Relaxed structures: Pmn21 WTe2(001) on P4/nmm SrHCl(001)

7 cells of WTe2(001) on 9 of SrHCl(001), with [3-10] along [100]; the film is strained by +1.7% and −4.0% in the plane and +1.9% along its normal. The learned potential PET-MAD placed the film on the substrate, for up to three pairs of terminations. DFT then relaxed up to 6 Å on each side of the interface, with the rest of the substrate held and the rest of the film rigid, and the same atoms of each slab alone.

The interface (54 Cl, 54 H, 54 Sr, 56 Te and 28 W atoms), relaxed in r2SCAN+rVV10:
246
Lattice="-12.2537 0 0 -4.0846 -12.2537 0 0 0 48" pbc="T T F"
Cl -14.294 -12.249 7.316
Cl -10.209 -12.249 7.316
Cl -6.124 -12.249 7.316
Cl -14.294 -8.164 7.316
Cl -10.209 -8.164 7.316
Cl -6.124 -8.164 7.316
Cl -10.209 -4.08 7.316
Cl -6.124 -4.08 7.316
Cl -2.04 -4.08 7.316
Sr -12.25 -10.208 8.429
Sr -8.166 -10.208 8.429
Sr -4.081 -10.208 8.429
Sr -12.251 -6.124 8.429
Sr -8.166 -6.124 8.429
Sr -4.081 -6.124 8.429
Sr -12.251 -2.039 8.429
Sr -8.166 -2.039 8.429
Sr -4.081 -2.039 8.429
H -12.253 -12.252 9.834
H -8.168 -12.252 9.834
H -4.084 -12.252 9.834
H -14.298 -10.209 9.832
H -10.213 -10.209 9.832
H -6.129 -10.209 9.832
H -12.253 -8.168 9.834
H -8.168 -8.168 9.834
H -4.084 -8.168 9.834
H -10.213 -6.125 9.832
H -6.129 -6.125 9.832
H -2.044 -6.125 9.832
H -12.253 -4.083 9.834
H -8.168 -4.083 9.834
H -4.084 -4.083 9.834
H -10.213 -2.04 9.832
H -6.129 -2.04 9.832
H -2.044 -2.04 9.832
Sr -14.297 -12.251 11.228
Sr -10.213 -12.251 11.228
Sr -6.128 -12.251 11.228
Sr -14.297 -8.167 11.228
Sr -10.213 -8.167 11.228
Sr -6.128 -8.167 11.228
Sr -10.213 -4.082 11.228
Sr -6.128 -4.082 11.228
Sr -2.043 -4.082 11.228
Cl -12.254 -10.211 12.28
Cl -8.169 -10.211 12.28
Cl -4.085 -10.211 12.28
Cl -12.254 -6.127 12.28
Cl -8.169 -6.127 12.28
Cl -4.085 -6.127 12.28
Cl -12.254 -2.042 12.28
Cl -8.169 -2.042 12.28
Cl -4.085 -2.042 12.28
Cl -14.296 -8.169 14.336
Cl -10.211 -8.169 14.336
Cl -6.127 -8.169 14.336
Cl -10.211 -4.085 14.336
Cl -6.127 -4.085 14.336
Cl -2.042 -4.085 14.336
Cl -10.211 0 14.336
Cl -6.127 0 14.336
Cl -2.042 0 14.336
Sr -12.254 -10.211 15.371
Sr -8.169 -10.211 15.371
Sr -4.085 -10.211 15.371
Sr -12.254 -6.127 15.371
Sr -8.169 -6.127 15.371
Sr -4.085 -6.127 15.371
Sr -12.254 -2.042 15.371
Sr -8.169 -2.042 15.371
Sr -4.085 -2.042 15.371
H -14.296 -10.211 16.779
H -10.211 -10.211 16.779
H -6.127 -10.211 16.779
H -12.254 -8.169 16.779
H -8.169 -8.169 16.779
H -4.085 -8.169 16.779
H -10.211 -6.127 16.779
H -6.127 -6.127 16.779
H -2.042 -6.127 16.779
H -12.254 -4.085 16.779
H -8.169 -4.085 16.779
H -4.085 -4.085 16.779
H -10.211 -2.042 16.779
H -6.127 -2.042 16.779
H -2.042 -2.042 16.779
H -8.169 0 16.779
H -4.085 0 16.779
H 0 0 16.779
Sr -14.296 -8.169 18.188
Sr -10.211 -8.169 18.188
Sr -6.127 -8.169 18.188
Sr -10.211 -4.085 18.188
Sr -6.127 -4.085 18.188
Sr -2.042 -4.085 18.188
Sr -10.211 0 18.188
Sr -6.127 0 18.188
Sr -2.042 0 18.188
Cl -12.254 -10.211 19.222
Cl -8.169 -10.211 19.222
Cl -4.085 -10.211 19.222
Cl -12.254 -6.127 19.222
Cl -8.169 -6.127 19.222
Cl -4.085 -6.127 19.222
Cl -12.254 -2.042 19.222
Cl -8.169 -2.042 19.222
Cl -4.085 -2.042 19.222
Cl -14.296 -8.169 21.279
Cl -10.211 -8.169 21.279
Cl -6.127 -8.169 21.279
Cl -10.211 -4.085 21.279
Cl -6.127 -4.085 21.279
Cl -2.042 -4.085 21.279
Cl -10.211 0 21.279
Cl -6.127 0 21.279
Cl -2.042 0 21.279
Sr -12.251 -10.211 22.302
Sr -8.17 -10.207 22.296
Sr -4.08 -10.213 22.319
Sr -12.251 -6.129 22.304
Sr -8.172 -6.125 22.305
Sr -4.085 -6.128 22.303
Sr -12.253 -2.048 22.297
Sr -8.172 -2.043 22.3
Sr -4.091 -2.04 22.318
H -8.175 -12.233 23.686
H -14.277 -10.214 23.69
H -10.207 -10.206 23.695
H -6.138 -10.207 23.69
H -12.249 -8.168 23.694
H -8.169 -8.166 23.697
H -4.082 -8.161 23.696
H -14.291 -6.128 23.696
H -10.211 -6.126 23.701
H -6.13 -6.126 23.695
H -12.252 -4.09 23.699
H -8.175 -4.083 23.698
H -4.087 -4.093 23.693
H -10.212 -2.05 23.696
H -6.149 -2.04 23.691
H -2.036 -2.047 23.689
H -12.251 -0.022 23.682
H -8.169 -0.001 23.697
Sr -10.218 -12.238 25.087
Sr -14.283 -8.167 25.088
Sr -10.207 -8.173 25.092
Sr -6.132 -8.164 25.081
Sr -10.215 -4.08 25.099
Sr -6.139 -4.087 25.087
Sr -2.038 -4.091 25.077
Sr -10.206 -0.016 25.081
Sr -2.045 -0.001 25.067
Cl -4.068 -10.251 26.046
Cl -4.113 -2.013 26.05
Cl -12.234 -10.198 26.165
Cl -8.162 -10.197 26.193
Cl -12.253 -6.143 26.166
Cl -8.165 -6.116 26.159
Cl -4.083 -6.124 26.17
Cl -12.261 -2.054 26.182
Cl -8.187 -2.047 26.183
Te -13.664 -11.38 29.401
Te -7.188 -7.87 29.42
Te -10.14 -6.118 29.394
Te -13.065 -4.357 29.422
Te -6.602 -0.849 29.397
Te -4.294 -9.592 29.458
Te -3.69 -2.627 29.458
Te -7.431 -11.339 30.025
Te -10.367 -9.585 29.986
Te -13.305 -7.83 29.995
Te -6.853 -4.331 29.997
Te -9.797 -2.587 29.98
Te -0.46 -0.816 30.022
Te -3.937 -6.076 30.05
W -15.417 -11.038 31.424
W -6.082 -9.281 31.437
W -8.999 -7.532 31.386
W -11.918 -5.785 31.392
W -2.564 -4.041 31.449
W -5.5 -2.276 31.41
W -8.412 -0.534 31.374
W -9.746 -11.799 31.584
W -12.675 -10.048 31.566
W -3.329 -8.3 31.629
W -6.248 -6.546 31.604
W -9.168 -4.801 31.568
W -12.09 -3.042 31.59
W -2.744 -1.301 31.628
Te -5.455 -11.501 33.007
Te -8.391 -9.75 32.979
Te -11.298 -8.009 32.958
Te -14.195 -6.258 33.005
Te -4.883 -4.495 32.997
Te -7.805 -2.752 32.959
Te -10.7 -1.009 32.972
Te -11.545 -11.475 33.563
Te -14.433 -9.725 33.598
Te -5.119 -7.957 33.615
Te -8.049 -6.217 33.578
Te -10.946 -4.472 33.571
Te -1.596 -2.709 33.617
Te -4.545 -0.961 33.6
Te -16.019 -11.985 36.679
Te -6.683 -10.234 36.679
Te -9.601 -8.483 36.679
Te -12.518 -6.733 36.679
Te -3.182 -4.982 36.679
Te -6.1 -3.232 36.679
Te -9.017 -1.481 36.679
Te -9.897 -11.998 37.28
Te -12.815 -10.248 37.28
Te -3.479 -8.497 37.28
Te -6.396 -6.747 37.28
Te -9.314 -4.996 37.28
Te -12.231 -3.246 37.28
Te -2.895 -1.495 37.28
W -4.889 -10.538 38.672
W -7.807 -8.788 38.672
W -10.725 -7.037 38.672
W -13.642 -5.287 38.672
W -4.306 -3.536 38.672
W -7.223 -1.786 38.672
W -10.141 -0.035 38.672
W -7.608 -11.54 38.873
W -10.526 -9.789 38.873
W -13.443 -8.038 38.873
W -4.107 -6.288 38.873
W -7.025 -4.537 38.873
W -9.942 -2.787 38.873
W -0.606 -1.036 38.873
Te -11.935 -11.832 40.27
Te -14.853 -10.081 40.27
Te -5.517 -8.33 40.27
Te -8.434 -6.58 40.27
Te -11.352 -4.829 40.27
Te -2.016 -3.079 40.27
Te -4.933 -1.328 40.27
Te -5.813 -11.847 40.863
Te -8.731 -10.096 40.863
Te -11.648 -8.346 40.863
Te -2.312 -6.595 40.863
Te -5.23 -4.845 40.863
Te -8.147 -3.094 40.863
Te -11.065 -1.344 40.863

The strained slab of Pmn21 WTe2(001) alone (56 Te and 28 W atoms), relaxed in r2SCAN+rVV10:
84
Lattice="-12.2537 0 0 -4.0846 -12.2537 0 0 0 25.6" pbc="T T F"
Te -13.619 -11.359 7.08
Te -4.284 -9.609 7.081
Te -7.2 -7.858 7.08
Te -10.119 -6.108 7.08
Te -13.036 -4.357 7.08
Te -3.699 -2.607 7.08
Te -6.617 -0.856 7.081
Te -7.435 -11.329 7.682
Te -10.351 -9.578 7.68
Te -13.27 -7.827 7.682
Te -3.933 -6.077 7.68
Te -6.851 -4.326 7.681
Te -9.769 -2.576 7.681
Te -0.432 -0.825 7.68
W -15.402 -11.028 9.07
W -6.068 -9.278 9.071
W -8.984 -7.528 9.07
W -11.903 -5.776 9.071
W -2.566 -4.027 9.071
W -5.483 -2.275 9.07
W -8.402 -0.525 9.071
W -9.741 -11.793 9.261
W -12.653 -10.046 9.26
W -3.322 -8.293 9.26
W -6.236 -6.544 9.26
W -9.155 -4.793 9.26
W -12.074 -3.042 9.26
W -2.734 -1.293 9.26
Te -5.451 -11.496 10.644
Te -8.37 -9.745 10.645
Te -11.286 -7.995 10.644
Te -14.205 -6.244 10.645
Te -4.868 -4.494 10.644
Te -7.786 -2.743 10.644
Te -10.704 -0.992 10.645
Te -11.521 -11.462 11.256
Te -14.436 -9.71 11.252
Te -5.102 -7.961 11.255
Te -8.018 -6.21 11.254
Te -10.936 -4.459 11.254
Te -1.6 -2.709 11.255
Te -4.517 -0.957 11.253
Te -15.913 -11.839 14.342
Te -6.577 -10.088 14.342
Te -9.495 -8.338 14.342
Te -12.412 -6.587 14.342
Te -3.076 -4.837 14.342
Te -5.994 -3.086 14.342
Te -8.911 -1.335 14.342
Te -9.791 -11.852 14.943
Te -12.709 -10.102 14.943
Te -3.373 -8.351 14.943
Te -6.29 -6.601 14.943
Te -9.208 -4.85 14.943
Te -12.125 -3.1 14.943
Te -2.789 -1.349 14.943
W -14.119 -12.143 16.335
W -4.783 -10.392 16.335
W -7.701 -8.642 16.335
W -10.618 -6.891 16.335
W -13.536 -5.141 16.335
W -4.2 -3.39 16.335
W -7.117 -1.64 16.335
W -7.502 -11.394 16.535
W -10.42 -9.643 16.535
W -13.337 -7.893 16.535
W -4.001 -6.142 16.535
W -6.919 -4.391 16.535
W -9.836 -2.641 16.535
W -0.5 -0.89 16.535
Te -11.829 -11.686 17.932
Te -14.747 -9.935 17.932
Te -5.411 -8.184 17.932
Te -8.328 -6.434 17.932
Te -11.246 -4.684 17.932
Te -1.91 -2.933 17.932
Te -4.827 -1.182 17.932
Te -5.707 -11.701 18.526
Te -8.625 -9.95 18.526
Te -11.542 -8.2 18.526
Te -2.206 -6.449 18.526
Te -5.124 -4.699 18.526
Te -8.041 -2.948 18.526
Te -10.959 -1.198 18.526
